Relaxed structures: GaAs0.9375P0.0625/Al0.125Ga0.875As on GaAs(001)

Each layer is strained to the substrate's lattice, and an alloy is one quasirandom cell.

A superlattice of the two layers (Al4As47Ga44P), relaxed in r2SCAN:
96
Lattice="7.9917 0 0 0 7.9917 0 0 0 33.8317" pbc="T T T"
Ga 0.001 0.002 0.699
Ga 3.994 0 0.701
Ga 0.001 3.994 0.699
Ga 3.994 3.996 0.702
As 1.996 0.001 2.112
As 5.995 0.002 2.11
As 1.996 3.995 2.112
As 5.996 3.994 2.11
Ga 1.995 1.998 3.524
Ga 5.997 1.998 3.524
Ga 1.997 5.994 3.519
Ga 5.995 5.994 3.518
As 0 1.998 4.944
As 3.996 1.998 4.927
As 0 5.994 4.928
As 3.996 5.994 4.925
Ga 3.996 0 6.334
Ga 0 4.005 6.349
Ga 3.996 3.996 6.334
Ga 0 7.982 6.348
As 2.006 4.004 7.751
As 5.986 4.004 7.751
As 2.006 7.984 7.751
As 5.986 7.984 7.751
Ga 2.001 1.998 9.144
Ga 5.991 1.998 9.144
Ga 2.045 5.994 9.177
Ga 5.947 5.994 9.177
As 0 1.998 10.547
As 0 5.994 10.541
P 3.996 5.994 10.544
As 3.996 1.997 10.551
Ga 0 4 11.949
Ga 3.996 4.044 11.912
Ga 3.996 7.944 11.913
Ga 0 7.988 11.949
As 2.008 4.005 13.339
As 5.984 4.005 13.34
As 2.007 7.983 13.341
As 5.985 7.983 13.342
Ga 2.009 2 14.742
Ga 5.983 2 14.742
Ga 1.998 5.992 14.757
Ga 5.994 5.992 14.759
As 0 1.996 16.147
As 3.996 1.998 16.167
As 0.002 5.996 16.167
As 3.995 5.994 16.168
Ga 3.995 -0.001 17.579
Al 7.991 0.004 17.571
Ga 0 3.993 17.566
Ga 3.996 3.997 17.577
As 1.994 0.003 18.986
As 5.997 0.004 18.987
As 1.996 3.994 18.987
As 5.996 3.991 18.987
Ga 1.999 1.998 20.405
Al 5.992 1.997 20.402
Ga 1.998 5.994 20.397
Ga 5.994 5.993 20.395
As 3.997 1.999 21.814
As 7.99 1.998 21.814
As 0 5.994 21.812
As 3.996 5.993 21.81
Ga 0.002 -0.001 23.228
Ga 3.994 -0.001 23.226
Ga 0.002 3.996 23.227
Ga 3.994 3.997 23.226
As 5.993 0 24.64
As 1.999 3.997 24.64
As 5.992 3.996 24.638
As 1.998 7.99 24.641
Ga 1.998 2 26.053
Ga 5.993 2 26.052
Ga 1.998 5.992 26.053
Ga 5.994 5.992 26.053
As 0 1.996 27.467
As 3.996 1.998 27.468
As 0.001 5.995 27.466
As 3.995 5.994 27.467
Ga 0 3.997 28.877
Ga 3.996 3.998 28.881
Ga 3.995 7.99 28.883
Al 7.991 7.99 28.878
As 1.995 0.001 30.293
As 5.996 0.002 30.293
As 1.998 3.995 30.294
As 5.994 3.994 30.293
Ga 2 1.998 31.712
Al 5.991 1.997 31.706
Ga 1.997 5.994 31.706
Ga 5.995 5.993 31.704
As 3.998 2 33.12
As 7.989 1.998 33.115
As 0 5.994 33.119
As 3.996 5.993 33.119
